Relaxed crystal structures

Pb2PtO6 (Pnnm), relaxed in r2SCAN:
{"group": "Pnnm", "cell": {"a": 4.804, "b": 4.854, "c": 9.953}, "sites": [["Pt", "2a", 0, 0, 0], ["Pb", "4e", 0, 0, 0.3345], ["O", "4g", 0.2615, 0.3236, 0], ["O", "8h", 0.2878, 0.3468, 0.3442]]}
